Relaxed structures from a DFT study of Y on Cu's site at the 1/2⟨110⟩ 60° dislocation in Cu (Fm-3m)

They can include metastable forms and reference structures, such as a clean host or a free molecule. Learned potentials proposed many of the starting structures, and made any amorphous part.

The defect in the dipole's cell (Cu629Y), relaxed in PBEsol with the first 426 atoms held:
630
Lattice="38.3183 0 -0.6299 1.134 24.7042 0.6525 0 0 7.559" pbc="T T T"
Cu 37.302 9.267 -0.253
Cu 19.851 2.97 -0.183
Cu 34.447 11.239 -0.177
Cu 31.819 0.883 -0.057
Cu 24.316 2.868 -0.147
Cu 28.772 2.868 -0.083
Cu 25.798 4.902 -0.086
Cu 21.376 4.965 -0.121
Cu 16.905 5.121 -0.135
Cu 22.924 6.986 -0.073
Cu 27.272 6.958 -0.053
Cu 31.613 7.018 -0.056
Cu 18.603 7.118 -0.092
Cu 35.933 7.139 -0.117
Cu 33.022 9.123 -0.106
Cu 36.321 1.027 0.007
Cu 33.232 2.956 -0.027
Cu 37.722 3.107 0.033
Cu 30.205 4.933 -0.049
Cu 34.618 5.036 -0.019
Cu 1.882 7.311 0.271
Cu 34.638 21.572 0.59
Cu 36.044 23.65 0.636
Cu 2.519 1.179 0.718
Cu 0.779 5.183 0.729
Cu 37.773 19.651 0.664
Cu 39.147 21.733 0.676
Cu 3.948 3.23 0.837
Cu 36.519 17.538 0.844
Cu 7.054 1.239 0.867
Cu 38.01 13.446 0.908
Cu 16.083 1.089 0.986
Cu 11.574 1.232 0.953
Cu 8.514 3.272 1.002
Cu 5.376 5.264 1.049
Cu 36.582 11.314 0.997
Cu 35.155 15.408 1.004
Cu 22.087 2.905 1.091
Cu 26.544 2.857 1.143
Cu 17.604 3.058 1.067
Cu 13.071 3.241 1.051
Cu 19.151 5.034 1.129
Cu 14.624 5.216 1.125
Cu 9.965 5.306 1.124
Cu 38.073 7.225 1.056
Cu 35.164 9.186 1.094
Cu 33.741 13.292 1.095
Cu 29.57 0.842 1.157
Cu 34.068 0.947 1.237
Cu 31.001 2.902 1.207
Cu 23.59 4.921 1.154
Cu 28.002 4.907 1.194
Cu 32.408 4.977 1.225
Cu 20.756 7.04 1.176
Cu 25.098 6.959 1.198
Cu 29.444 6.98 1.209
Cu 33.777 7.071 1.185
Cu 16.478 7.215 1.163
Cu 8.213 7.37 1.197
Cu 12.332 7.409 1.169
Cu 30.876 9.075 1.191
Cu 18.027 9.23 1.212
Cu 13.807 9.441 1.219
Cu 9.595 9.493 1.25
Cu 32.311 11.181 1.15
Cu 35.471 3.026 1.258
Cu 36.843 5.107 1.274
Cu 5.38 9.435 1.33
Cu 6.79 11.538 1.327
Cu 15.279 11.455 1.26
Cu 11.032 11.574 1.276
Cu 8.23 13.638 1.325
Cu 12.496 13.624 1.302
Cu 9.696 15.72 1.333
Cu 13.987 15.659 1.337
Cu 6.839 17.767 1.347
Cu 3.883 19.775 1.335
Cu 2.234 23.81 1.326
Cu 4.005 7.338 1.35
Cu 2.533 11.462 1.442
Cu 3.964 13.57 1.393
Cu 1.111 15.571 1.445
Cu 5.401 15.675 1.358
Cu 2.503 17.683 1.365
Cu 11.186 17.778 1.36
Cu 8.288 19.837 1.367
Cu 12.703 19.811 1.406
Cu 5.296 21.849 1.355
Cu 9.753 21.882 1.421
Cu 6.732 23.905 1.412
Cu 1.119 9.351 1.524
Cu 14.21 21.822 1.469
Cu 15.713 23.815 1.548
Cu 11.227 23.913 1.505
Cu 0.26 1.11 1.93
Cu 35.528 19.575 1.856
Cu 36.899 21.653 1.904
Cu 33.785 23.576 1.852
Cu 38.3 23.733 1.927
Cu 1.669 3.186 1.986
Cu 38.663 17.619 2.031
Cu 4.785 1.219 2.052
Cu 9.318 1.248 2.18
Cu 13.827 1.177 2.232
Cu 6.231 3.251 2.2
Cu 3.078 5.236 2.17
Cu 38.716 11.397 2.162
Cu 37.29 15.494 2.156
Cu 34.39 17.446 2.242
Cu 19.851 2.97 2.336
Cu 15.343 3.156 2.32
Cu 10.794 3.279 2.294
Cu 37.302 9.267 2.267
Cu 34.447 11.239 2.343
Cu 35.876 13.363 2.262
Cu 24.316 2.868 2.373
Cu 28.772 2.868 2.437
Cu 25.798 4.902 2.434
Cu 21.376 4.965 2.399
Cu 16.905 5.121 2.384
Cu 7.662 5.286 2.365
Cu 12.299 5.29 2.387
Cu 22.924 6.986 2.447
Cu 18.603 7.118 2.427
Cu 35.933 7.139 2.403
Cu 14.389 7.326 2.424
Cu 10.282 7.41 2.438
Cu 33.022 9.123 2.414
Cu 31.819 0.883 2.463
Cu 36.321 1.027 2.526
Cu 33.232 2.956 2.492
Cu 30.205 4.933 2.47
Cu 34.618 5.036 2.501
Cu 27.272 6.958 2.466
Cu 31.613 7.018 2.463
Cu 6.117 7.343 2.503
Cu 15.915 9.339 2.473
Cu 7.49 9.461 2.54
Cu 11.7 9.499 2.49
Cu 13.156 11.537 2.525
Cu 37.722 3.107 2.552
Cu 4.665 11.505 2.634
Cu 8.911 11.566 2.556
Cu 6.098 13.609 2.611
Cu 10.362 13.648 2.569
Cu 7.548 15.706 2.6
Cu 11.843 15.705 2.593
Cu 4.669 17.732 2.61
Cu 13.359 17.744 2.632
Cu 9.011 17.784 2.611
Cu 1.675 19.72 2.579
Cu 6.086 19.815 2.609
Cu 10.493 19.836 2.647
Cu 3.066 21.799 2.589
Cu 7.524 21.876 2.647
Cu 4.482 23.87 2.623
Cu 3.256 9.406 2.669
Cu 1.828 13.517 2.715
Cu 3.254 15.63 2.651
Cu 11.98 21.866 2.709
Cu 8.982 23.918 2.724
Cu 1.882 7.311 2.79
Cu 13.468 23.881 2.791
Cu 34.638 21.572 3.11
Cu 2.519 1.179 3.238
Cu 0.779 5.183 3.249
Cu 37.773 19.651 3.183
Cu 39.147 21.733 3.195
Cu 36.044 23.65 3.156
Cu 7.054 1.239 3.387
Cu 3.948 3.23 3.357
Cu 38.01 13.446 3.427
Cu 36.519 17.538 3.364
Cu 16.083 1.089 3.505
Cu 11.574 1.232 3.472
Cu 8.514 3.272 3.521
Cu 36.582 11.314 3.517
Cu 35.155 15.408 3.524
Cu 22.087 2.905 3.61
Cu 17.604 3.058 3.587
Cu 13.071 3.241 3.571
Cu 19.151 5.034 3.649
Cu 14.624 5.216 3.644
Cu 5.376 5.264 3.569
Cu 9.965 5.306 3.644
Cu 38.073 7.225 3.576
Cu 35.164 9.186 3.614
Cu 33.741 13.292 3.615
Cu 29.57 0.842 3.676
Cu 26.544 2.857 3.662
Cu 31.001 2.902 3.727
Cu 23.59 4.921 3.674
Cu 28.002 4.907 3.713
Cu 32.408 4.977 3.744
Cu 20.756 7.04 3.696
Cu 25.098 6.959 3.718
Cu 29.444 6.98 3.729
Cu 33.777 7.071 3.705
Cu 16.478 7.215 3.683
Cu 8.213 7.37 3.717
Cu 12.332 7.409 3.689
Cu 30.876 9.075 3.711
Cu 18.027 9.23 3.732
Cu 13.807 9.441 3.739
Cu 32.311 11.181 3.669
Cu 34.068 0.947 3.757
Cu 35.471 3.026 3.777
Cu 36.843 5.107 3.793
Cu 5.38 9.435 3.849
Cu 9.595 9.493 3.769
Cu 6.79 11.538 3.847
Cu 15.279 11.455 3.779
Cu 11.032 11.574 3.796
Cu 8.23 13.638 3.844
Cu 12.496 13.624 3.822
Cu 2.234 23.81 3.846
Cu 4.005 7.338 3.87
Cu 3.964 13.57 3.913
Cu 5.401 15.675 3.878
Cu 9.696 15.72 3.853
Cu 13.987 15.659 3.857
Cu 2.503 17.683 3.885
Cu 6.839 17.767 3.866
Cu 11.186 17.778 3.88
Cu 3.883 19.775 3.854
Cu 8.288 19.837 3.887
Cu 12.703 19.811 3.925
Cu 5.296 21.849 3.875
Cu 9.753 21.882 3.941
Cu 6.732 23.905 3.932
Cu 1.119 9.351 4.043
Cu 2.533 11.462 3.961
Cu 1.111 15.571 3.965
Cu 14.21 21.822 3.989
Cu 11.227 23.913 4.024
Cu 15.713 23.815 4.068
Cu 0.26 1.11 4.449
Cu 35.528 19.575 4.376
Cu 36.899 21.653 4.424
Cu 33.785 23.576 4.372
Cu 38.3 23.733 4.447
Cu 1.669 3.186 4.505
Cu 38.663 17.619 4.55
Cu 4.785 1.219 4.571
Cu 9.318 1.248 4.7
Cu 6.231 3.251 4.719
Cu 3.078 5.236 4.69
Cu 38.716 11.397 4.681
Cu 37.29 15.494 4.676
Cu 13.827 1.177 4.751
Cu 15.343 3.156 4.84
Cu 10.794 3.279 4.814
Cu 37.302 9.267 4.786
Cu 35.876 13.363 4.781
Cu 34.39 17.446 4.762
Cu 24.316 2.868 4.892
Cu 19.851 2.97 4.856
Cu 21.376 4.965 4.919
Cu 16.905 5.121 4.904
Cu 7.662 5.286 4.885
Cu 12.299 5.29 4.907
Cu 18.603 7.118 4.947
Cu 35.933 7.139 4.922
Cu 14.389 7.326 4.943
Cu 33.022 9.123 4.934
Cu 34.447 11.239 4.862
Cu 31.819 0.883 4.982
Cu 36.321 1.027 5.046
Cu 28.772 2.868 4.956
Cu 33.232 2.956 5.012
Cu 25.798 4.902 4.953
Cu 30.205 4.933 4.99
Cu 34.618 5.036 5.02
Cu 22.924 6.986 4.966
Cu 27.272 6.958 4.986
Cu 31.613 7.018 4.983
Cu 6.117 7.343 5.022
Cu 10.282 7.41 4.958
Cu 15.915 9.339 4.992
Cu 11.7 9.499 5.01
Cu 13.156 11.537 5.045
Cu 37.722 3.107 5.072
Cu 7.49 9.461 5.06
Cu 8.911 11.566 5.076
Cu 6.098 13.609 5.131
Cu 10.362 13.648 5.089
Cu 7.548 15.706 5.12
Cu 11.843 15.705 5.113
Cu 4.669 17.732 5.129
Cu 9.011 17.784 5.13
Cu 1.675 19.72 5.099
Cu 6.086 19.815 5.129
Cu 3.066 21.799 5.109
Cu 4.482 23.87 5.142
Cu 3.256 9.406 5.188
Cu 4.665 11.505 5.153
Cu 1.828 13.517 5.234
Cu 3.254 15.63 5.17
Cu 13.359 17.744 5.151
Cu 10.493 19.836 5.167
Cu 7.524 21.876 5.167
Cu 11.98 21.866 5.229
Cu 8.982 23.918 5.244
Cu 1.882 7.311 5.31
Cu 13.468 23.881 5.311
Cu 34.638 21.571 5.63
Cu 37.773 19.651 5.703
Cu 39.147 21.733 5.715
Cu 36.044 23.65 5.675
Cu 2.519 1.179 5.758
Cu 0.779 5.183 5.768
Cu 7.054 1.239 5.907
Cu 3.948 3.23 5.877
Cu 38.01 13.446 5.947
Cu 36.519 17.538 5.883
Cu 16.083 1.089 6.025
Cu 11.574 1.232 5.992
Cu 8.514 3.272 6.041
Cu 36.582 11.314 6.036
Cu 35.155 15.408 6.043
Cu 22.087 2.905 6.13
Cu 17.604 3.058 6.107
Cu 13.071 3.241 6.09
Cu 5.376 5.264 6.088
Cu 38.073 7.225 6.096
Cu 35.164 9.186 6.133
Cu 33.741 13.292 6.134
Cu 29.57 0.842 6.196
Cu 26.544 2.857 6.182
Cu 31.001 2.902 6.247
Cu 23.59 4.921 6.194
Cu 28.002 4.907 6.233
Cu 19.151 5.034 6.168
Cu 14.624 5.216 6.164
Cu 9.965 5.306 6.164
Cu 20.756 7.04 6.215
Cu 25.098 6.959 6.237
Cu 29.444 6.98 6.249
Cu 33.777 7.071 6.224
Cu 16.478 7.215 6.202
Cu 8.213 7.37 6.236
Cu 12.332 7.409 6.209
Cu 30.876 9.075 6.231
Cu 32.311 11.181 6.189
Cu 34.068 0.947 6.277
Cu 35.471 3.026 6.297
Cu 32.408 4.977 6.264
Cu 36.843 5.107 6.313
Cu 18.027 9.23 6.251
Cu 13.807 9.441 6.258
Cu 9.595 9.493 6.289
Cu 15.279 11.455 6.299
Cu 11.032 11.574 6.316
Cu 12.496 13.624 6.342
Cu 4.005 7.338 6.389
Cu 5.38 9.435 6.369
Cu 6.79 11.538 6.367
Cu 3.964 13.57 6.433
Cu 8.23 13.638 6.364
Cu 5.401 15.675 6.397
Cu 9.696 15.72 6.373
Cu 13.987 15.659 6.377
Cu 2.503 17.683 6.404
Cu 6.839 17.767 6.386
Cu 11.186 17.778 6.4
Cu 3.883 19.775 6.374
Cu 8.288 19.837 6.406
Cu 12.703 19.811 6.445
Cu 5.296 21.849 6.395
Cu 2.234 23.81 6.365
Cu 2.533 11.462 6.481
Cu 1.111 15.571 6.484
Cu 14.21 21.822 6.509
Cu 9.753 21.882 6.461
Cu 6.732 23.905 6.452
Cu 11.227 23.913 6.544
Cu 1.119 9.351 6.563
Cu 15.713 23.815 6.588
Cu 35.528 19.575 6.895
Cu 36.899 21.653 6.944
Cu 33.785 23.576 6.892
Cu 0.26 1.11 6.969
Cu 1.669 3.186 7.025
Cu 38.3 23.733 6.966
Cu 4.785 1.219 7.091
Cu 38.663 17.619 7.07
Cu 9.318 1.248 7.22
Cu 6.231 3.251 7.239
Cu 3.078 5.236 7.209
Cu 38.716 11.397 7.201
Cu 37.29 15.494 7.196
Cu 13.827 1.177 7.271
Cu 10.794 3.279 7.334
Cu 35.876 13.363 7.301
Cu 34.39 17.446 7.281
Cu 15.343 3.156 7.359
Cu 7.662 5.286 7.405
Cu 12.299 5.29 7.426
Cu 6.117 7.343 7.542
Cu 14.389 7.326 7.463
Cu 10.282 7.41 7.478
Cu 15.915 9.339 7.512
Cu 11.7 9.499 7.53
Cu 7.49 9.461 7.58
Cu 13.156 11.537 7.565
Cu 8.911 11.566 7.595
Cu 10.362 13.648 7.61
Cu 7.548 15.706 7.64
Cu 11.843 15.705 7.633
Cu 4.669 17.732 7.649
Cu 1.675 19.72 7.619
Cu 6.086 19.815 7.648
Cu 3.066 21.799 7.628
Cu 3.256 9.406 7.708
Cu 4.665 11.505 7.673
Cu 6.098 13.609 7.651
Cu 3.254 15.63 7.69
Cu 13.359 17.744 7.671
Cu 9.011 17.784 7.651
Cu 10.493 19.836 7.686
Cu 7.524 21.876 7.688
Cu 11.98 21.866 7.75
Cu 4.482 23.87 7.662
Cu 1.828 13.517 7.754
Cu 8.982 23.918 7.763
Cu 13.468 23.881 7.83
Cu 18.331 0.995 -0.263
Cu 27.329 0.831 -0.155
Cu 22.831 0.865 -0.227
Cu 30.178 11.135 -0.065
Cu 31.611 13.24 -0.094
Cu 24.434 9.02 -0.038
Cu 28.732 9.034 -0.049
Cu 20.152 9.13 -0.044
Cu 21.645 11.146 -0.004
Cu 25.915 11.073 -0.019
Cu 23.115 13.158 0.029
Cu 27.366 13.163 -0.014
Cu 28.789 15.276 -0.002
Cu 30.186 17.395 0.024
Cu 24.591 15.145 0.091
Cu 26.117 17.284 0.193
Cu 21.696 17.379 0.204
Cu 28.658 19.456 0.192
Cu 20.958 21.577 0.244
Cu 24.059 19.664 0.285
Cu 25.577 21.527 0.278
Cu 22.464 23.582 0.324
Cu 33.242 19.518 0.428
Cu 30.087 21.494 0.374
Cu 27.016 23.517 0.391
Cu 31.527 23.53 0.524
Cu 20.577 0.928 1.004
Cu 25.081 0.833 1.063
Cu 26.585 9.009 1.218
Cu 22.288 9.062 1.22
Cu 28.049 11.094 1.222
Cu 29.488 13.2 1.214
Cu 30.904 15.304 1.205
Cu 32.288 17.402 1.159
Cu 23.779 11.092 1.253
Cu 19.52 11.243 1.255
Cu 25.256 13.109 1.289
Cu 20.997 13.263 1.292
Cu 16.746 13.462 1.298
Cu 26.703 15.205 1.309
Cu 22.47 15.305 1.316
Cu 18.221 15.468 1.341
Cu 23.913 17.39 1.448
Cu 28.148 17.366 1.372
Cu 19.676 17.488 1.429
Cu 15.497 17.685 1.379
Cu 26.366 19.446 1.433
Cu 21.73 19.529 1.433
Cu 17.153 19.688 1.43
Cu 30.946 19.484 1.519
Cu 23.211 21.584 1.538
Cu 18.699 21.658 1.493
Cu 27.811 21.478 1.568
Cu 24.74 23.532 1.615
Cu 20.209 23.64 1.575
Cu 32.368 21.519 1.746
Cu 29.262 23.508 1.707
Cu 22.833 0.862 2.293
Cu 18.331 0.998 2.257
Cu 27.326 0.828 2.365
Cu 31.611 13.24 2.427
Cu 33.026 15.341 2.38
Cu 24.434 9.021 2.482
Cu 28.732 9.033 2.471
Cu 20.152 9.135 2.474
Cu 25.922 11.053 2.503
Cu 30.178 11.134 2.455
Cu 21.647 11.161 2.513
Cu 17.398 11.346 2.515
Cu 27.377 13.148 2.512
Cu 23.12 13.2 2.542
Cu 28.806 15.266 2.521
Cu 30.222 17.395 2.546
Cu 18.871 13.354 2.554
Cu 14.622 13.558 2.559
Cu 24.584 15.238 2.568
Cu 20.347 15.366 2.594
Cu 16.107 15.575 2.599
Cu 26.026 17.325 2.624
Cu 21.802 17.404 2.656
Cu 17.592 17.595 2.654
Cu 24.03 19.516 2.7
Cu 28.664 19.465 2.71
Cu 19.423 19.603 2.695
Cu 14.919 19.764 2.68
Cu 16.449 21.75 2.743
Cu 25.525 21.49 2.802
Cu 20.954 21.576 2.763
Cu 22.449 23.611 2.842
Cu 17.961 23.724 2.824
Cu 33.245 19.517 2.948
Cu 30.092 21.497 2.892
Cu 27 23.505 2.912
Cu 31.529 23.531 3.043
Cu 20.578 0.926 3.531
Cu 25.08 0.833 3.582
Cu 26.585 9.007 3.744
Cu 22.288 9.064 3.738
Cu 28.05 11.093 3.746
Cu 29.489 13.199 3.74
Cu 30.905 15.305 3.729
Cu 32.291 17.403 3.692
Cu 23.779 11.097 3.767
Cu 19.52 11.241 3.773
Cu 25.254 13.123 3.773
Cu 20.996 13.26 3.808
Cu 16.746 13.461 3.816
Cu 26.703 15.215 3.798
Cu 23.919 17.361 3.836
Cu 28.146 17.363 3.827
Cu 22.465 15.297 3.855
Cu 18.22 15.466 3.858
Cu 19.677 17.483 3.887
Cu 15.496 17.685 3.909
Cu 17.153 19.687 3.949
Cu 26.371 19.445 3.952
Cu 21.736 19.525 3.966
Cu 30.943 19.481 4.039
Cu 23.197 21.602 4.003
Cu 18.699 21.657 4.015
Cu 27.82 21.479 4.082
Cu 24.738 23.532 4.139
Cu 20.209 23.639 4.095
Cu 29.266 23.509 4.224
Cu 32.366 21.518 4.265
Cu 22.831 0.865 4.813
Cu 18.332 0.994 4.777
Cu 27.33 0.831 4.885
Cu 31.611 13.24 4.947
Cu 33.024 15.341 4.901
Cu 24.434 9.021 5.001
Cu 28.732 9.034 4.992
Cu 20.152 9.131 4.993
Cu 21.644 11.149 5.03
Cu 25.914 11.075 5.02
Cu 30.179 11.135 4.975
Cu 17.395 11.344 5.035
Cu 27.366 13.164 5.033
Cu 24.591 15.164 5.049
Cu 28.789 15.277 5.045
Cu 23.115 13.164 5.057
Cu 18.862 13.343 5.073
Cu 14.622 13.558 5.079
Cu 20.319 15.336 5.113
Cu 16.106 15.575 5.119
Cu 26.118 17.283 5.053
Cu 21.696 17.357 5.106
Cu 30.185 17.396 5.071
Cu 24.078 19.689 5.11
Cu 17.624 17.594 5.173
Cu 28.658 19.457 5.23
Cu 19.415 19.59 5.21
Cu 14.921 19.765 5.2
Cu 25.586 21.53 5.328
Cu 20.955 21.575 5.285
Cu 16.449 21.75 5.264
Cu 17.961 23.724 5.344
Cu 30.089 21.493 5.411
Cu 27.018 23.518 5.433
Cu 22.462 23.585 5.368
Cu 33.24 19.516 5.467
Cu 31.528 23.53 5.562
Cu 20.579 0.921 6.049
Cu 25.079 0.834 6.103
Cu 30.9 15.304 6.247
Cu 32.281 17.401 6.205
Cu 26.584 9.015 6.259
Cu 22.288 9.061 6.257
Cu 23.778 11.089 6.289
Cu 28.048 11.096 6.263
Cu 19.511 11.224 6.293
Cu 25.244 13.132 6.308
Cu 20.971 13.212 6.33
Cu 29.485 13.202 6.256
Cu 16.745 13.462 6.337
Cu 26.668 15.245 6.336
Cu 22.419 15.195 6.364
Cu 18.218 15.469 6.379
Cu 28.099 17.374 6.382
Cu 19.71 17.483 6.435
Y 23.919 17.466 6.419
Cu 15.504 17.685 6.423
Cu 26.332 19.418 6.475
Cu 21.706 19.511 6.476
Cu 17.154 19.686 6.469
Cu 23.226 21.55 6.546
Cu 18.703 21.654 6.533
Cu 30.941 19.481 6.559
Cu 27.824 21.473 6.605
Cu 20.211 23.636 6.615
Cu 24.735 23.533 6.656
Cu 29.269 23.51 6.745
Cu 32.364 21.517 6.785
Cu 33.024 15.341 7.419
Cu 17.396 11.345 7.556
Cu 18.863 13.348 7.595
Cu 14.623 13.558 7.599
Cu 20.324 15.346 7.635
Cu 16.106 15.576 7.639
Cu 17.625 17.594 7.691
Cu 19.415 19.591 7.736
Cu 14.922 19.765 7.719
Cu 16.45 21.75 7.782
Cu 17.961 23.724 7.862
